Relaxed crystal structures

Ba3RhSe5 (P63/mcm), relaxed in r2SCAN:
{"group": "P6_3/mcm", "cell": {"a": 9.77, "c": 6.17}, "sites": [["Ba", "6g", 0.3775, 0, 0.25], ["Rh", "2a", 0, 0, 0.25], ["Se", "4d", "1/3", "2/3", 0], ["Se", "6g", 0.7552, 0, 0.25]]}

Ba3RhSe5 (P63/mcm), relaxed in r2SCAN:
{"group": "P6_3/mcm", "cell": {"a": 9.526, "c": 6.452}, "sites": [["Ba", "6g", 0.3799, 0, 0.25], ["Rh", "2b", 0, 0, 0], ["Se", "4d", "1/3", "2/3", 0], ["Se", "6g", 0.7904, 0, 0.25]]}

Ba3RhSe5 (P-62c), relaxed in r2SCAN:
{"group": "P-62c", "cell": {"a": 9.487, "c": 13.15}, "sites": [["Ba", "6g", 0.3815, 0, 0], ["Ba", "6h", 0.6337, 0.0297, 0.25], ["Rh", "4e", 0, 0, 0.125], ["Se", "6g", 0.7913, 0, 0], ["Se", "6h", 0.202, -0.013, 0.25], ["Se", "4f", "1/3", "2/3", 0.1556], ["Se", "4f", "1/3", "2/3", 0.895]]}

Ba3RhSe5 (P4/mbm), relaxed in r2SCAN:
{"group": "P4/mbm", "cell": {"a": 6.63, "c": 12.266}, "sites": [["Ba", "2a", 0, 0, 0], ["Ba", "4f", 0, 0.5, 0.2676], ["Rh", "2b", 0, 0, 0.5], ["Se", "2d", 0, 0.5, 0], ["Se", "4e", 0, 0, 0.276], ["Se", "4h", 0.15, 0.65, 0.5]]}

Ba3RhSe5 (C2/m), relaxed in r2SCAN:
{"group": "C2/m", "cell": {"a": 6.549, "b": 19.575, "c": 21.586, "beta": 93.38}, "sites": [["Rh", "2a", 0, 0, 0], ["Rh", "4g", 0, 0.1978, 0], ["Rh", "4g", 0, 0.4034, 0], ["Se", "4i", 0.6663, 0, 0.0561], ["Se", "8j", 0.6751, 0.1995, 0.0542], ["Se", "8j", 0.6719, 0.4009, 0.0559], ["Ba", "4i", 0.9563, 0, 0.1876], ["Ba", "8j", 0.9331, 0.3328, 0.187], ["Se", "4i", 0.4542, 0, 0.1936], ["Se", "8j", 0.4335, 0.3336, 0.1965], ["Se", "4i", 0.9738, 0, 0.3443], ["Se", "8j", 0.9675, 0.3336, 0.3442], ["Ba", "4i", 0.4738, 0, 0.3453], ["Ba", "8j", 0.468, 0.3332, 0.346], ["Ba", "2c", 0, 0, 0.5], ["Ba", "4h", 0, 0.3334, 0.5], ["Se", "2d", 0, 0.5, 0.5], ["Se", "4h", 0, 0.1667, 0.5]]}

Ba3RhSe5 (P21), relaxed in r2SCAN:
{"group": "P2_1", "cell": {"a": 4.795, "b": 6.473, "c": 72.084, "beta": 87.69}, "sites": [["Rh", "2a", 0.2436, -0.0095, 0.0131], ["Se", "2a", 0.4465, 0.365, 0.0132], ["Se", "2a", 0.0384, 0.6166, 0.0131], ["Rh", "2a", 0.7263, 0.4899, 0.0396], ["Se", "2a", 0.523, 0.8647, 0.0393], ["Se", "2a", 0.9341, 0.1171, 0.0397], ["Rh", "2a", 0.2212, -0.0083, 0.0653], ["Se", "2a", 0.4251, 0.3634, 0.0662], ["Se", "2a", 0.0163, 0.607, 0.0654], ["Rh", "2a", 0.7093, 0.5, 0.0909], ["Se", "2a", 0.5308, 0.8588, 0.0893], ["Se", "2a", 0.9162, 0.1348, 0.0928], ["Se", "2a", 0.4991, 0.5094, 0.1257], ["Ba", "2a", 0.4556, 1.0223, 0.1294], ["Se", "2a", 0.9456, 1.0141, 0.1602], ["Ba", "2a", 0.9657, 0.5152, 0.1575], ["Se", "2a", 0.4416, 0.5143, 0.1907], ["Ba", "2a", 0.4332, 1.0144, 0.1922], ["Se", "2a", 0.915, 1.0143, 0.2243], ["Ba", "2a", 0.9184, 0.5143, 0.2235], ["Se", "2a", 0.398, 0.5142, 0.2562], ["Ba", "2a", 0.3966, 1.0142, 0.2566], ["Se", "2a", 0.8772, 1.0142, 0.289], ["Ba", "2a", 0.8778, 0.5142, 0.2887], ["Se", "2a", 0.358, 0.5142, 0.3213], ["Ba", "2a", 0.3578, 1.0142, 0.3214], ["Se", "2a", 0.8382, 1.0142, 0.3539], ["Ba", "2a", 0.8383, 0.5142, 0.3538], ["Se", "2a", 0.3187, 0.5142, 0.3863], ["Ba", "2a", 0.3186, 1.0142, 0.3863], ["Se", "2a", 0.799, 1.0142, 0.4188], ["Ba", "2a", 0.799, 0.5142, 0.4188], ["Se", "2a", 0.2794, 0.5142, 0.4513], ["Ba", "2a", 0.2794, 1.0142, 0.4513], ["Se", "2a", 0.7598, 1.0142, 0.4838], ["Ba", "2a", 0.7598, 0.5142, 0.4838]]}

Ba3RhSe5 (P-1), relaxed in r2SCAN:
{"group": "P-1", "cell": {"a": 6.612, "b": 6.623, "c": 25.842, "alpha": 87.74, "beta": 85.5, "gamma": 89.95}, "sites": [["Rh", "2i", 0.2511, 0.4042, 0.0002], ["Rh", "2i", 0.2501, 0.8458, 0.0001], ["Se", "2i", 0.4058, 0.1189, 0.0501], ["Se", "2i", 0.9026, 0.8638, 0.0502], ["Se", "2i", 0.4296, 0.6155, 0.0579], ["Se", "2i", 0.9313, 0.3693, 0.0566], ["Ba", "2i", 0.1053, 0.2983, 0.1776], ["Ba", "2i", 0.6012, 0.7997, 0.1757], ["Se", "2i", 0.5998, 0.2991, 0.1798], ["Se", "2i", 0.0977, 0.7985, 0.18], ["Se", "2i", 0.0601, 0.2795, 0.3059], ["Se", "2i", 0.5595, 0.7804, 0.3051], ["Ba", "2i", 0.5603, 0.2802, 0.3064], ["Ba", "2i", 0.0593, 0.7795, 0.3063], ["Ba", "2i", 0.02, 0.2599, 0.4353], ["Ba", "2i", 0.5199, 0.76, 0.435], ["Se", "2i", 0.5198, 0.2599, 0.4358], ["Se", "2i", 0.0196, 0.7598, 0.4357]]}

Ba3RhSe5 (P21/m), no spin, relaxed in r2SCAN:
{"group": "P2_1/m", "cell": {"a": 6.623, "b": 6.719, "c": 25.374, "beta": 91.4}, "sites": [["Rh", "2a", 0, 0, 0], ["Rh", "2e", 0.5017, 0.25, -0.001], ["Se", "4f", 0.6903, 0.0046, 0.054], ["Se", "2e", 0.1932, 0.25, 0.0526], ["Se", "2e", 0.1872, 0.75, 0.0532], ["Ba", "2e", 0.9628, 0.25, 0.1718], ["Ba", "2e", 0.4728, 0.75, 0.17], ["Se", "2e", 0.4653, 0.25, 0.1785], ["Se", "2e", 0.9702, 0.75, 0.1771], ["Se", "2e", 0.9803, 0.25, 0.3033], ["Se", "2e", 0.4824, 0.75, 0.3027], ["Ba", "2e", 0.4803, 0.25, 0.3046], ["Ba", "2e", 0.9825, 0.75, 0.3042], ["Ba", "2e", 0.9934, 0.25, 0.4343], ["Ba", "2e", 0.4941, 0.75, 0.4339], ["Se", "2e", 0.4935, 0.25, 0.4354], ["Se", "2e", 0.9942, 0.75, 0.435]]}

Ba3RhSe5 (P21/c), relaxed in r2SCAN:
{"group": "P2_1/c", "cell": {"a": 51.055, "b": 6.657, "c": 6.625, "beta": 91.2}, "sites": [["Ba", "4e", 0.0326, 0, 0.2553], ["Ba", "4e", 0.0977, 0, 0.7658], ["Ba", "4e", 0.1628, 0.0001, 0.2763], ["Ba", "4e", 0.228, 0.5002, 0.2867], ["Ba", "4e", 0.2929, 0.0006, 0.2967], ["Ba", "4e", 0.3583, 0.5012, 0.3033], ["Rh", "4e", 0.4467, 0.1528, 0.7316], ["Rh", "4e", 0.4469, 0.5982, 0.7342], ["Se", "4e", 0.0326, 0, 0.7553], ["Se", "4e", 0.0977, 0, 0.2658], ["Se", "4e", 0.1629, 0.5001, 0.2763], ["Se", "4e", 0.2278, 0.0002, 0.2867], ["Se", "4e", 0.2933, 0.5007, 0.2971], ["Se", "4e", 0.3566, 0.0014, 0.307], ["Se", "4e", 0.4182, 0.1262, 0.0299], ["Se", "4e", 0.4213, 0.6246, 0.0598], ["Se", "4e", 0.4712, 0.6207, 0.4097], ["Se", "4e", 0.4753, 0.1315, 0.4338]]}

Ba3RhSe5 (P21/m), relaxed in r2SCAN:
{"group": "P2_1/m", "cell": {"a": 6.617, "b": 6.701, "c": 50.792, "beta": 90.62}, "sites": [["Se", "4f", 0.8528, 0.0042, 0.0262], ["Se", "2e", 0.3378, 0.25, 0.0246], ["Se", "2e", 0.361, 0.75, 0.0284], ["Rh", "4f", 0.536, 0.0274, 0.0527], ["Rh", "2e", 0.0371, 0.25, 0.0527], ["Rh", "2e", 0.0366, 0.75, 0.0528], ["Se", "4f", 0.2238, -0.0018, 0.0804], ["Se", "2e", 0.7343, 0.25, 0.0811], ["Se", "2e", 0.7108, 0.75, 0.0774], ["Ba", "2e", -0.0212, 0.25, 0.1404], ["Ba", "2e", 0.4655, 0.75, 0.1391], ["Se", "2e", 0.4753, 0.25, 0.1427], ["Se", "2e", -0.0359, 0.75, 0.142], ["Se", "2e", -0.0225, 0.25, 0.2056], ["Se", "2e", 0.4738, 0.75, 0.2052], ["Ba", "2e", 0.4776, 0.25, 0.2061], ["Ba", "2e", -0.0259, 0.75, 0.2058], ["Ba", "2e", -0.0185, 0.25, 0.271], ["Ba", "2e", 0.4805, 0.75, 0.2708], ["Se", "2e", 0.4816, 0.25, 0.2714], ["Se", "2e", -0.0195, 0.75, 0.2712], ["Se", "2e", -0.0134, 0.25, 0.3365], ["Se", "2e", 0.4863, 0.75, 0.3364], ["Ba", "2e", 0.4866, 0.25, 0.3366], ["Ba", "2e", -0.0137, 0.75, 0.3365], ["Ba", "2e", -0.0081, 0.25, 0.4019], ["Ba", "2e", 0.4918, 0.75, 0.4019], ["Se", "2e", 0.4919, 0.25, 0.4019], ["Se", "2e", -0.0082, 0.75, 0.4019], ["Se", "2e", -0.0027, 0.25, 0.4673], ["Se", "2e", 0.4973, 0.75, 0.4673], ["Ba", "2e", 0.4973, 0.25, 0.4673], ["Ba", "2e", -0.0027, 0.75, 0.4673]]}
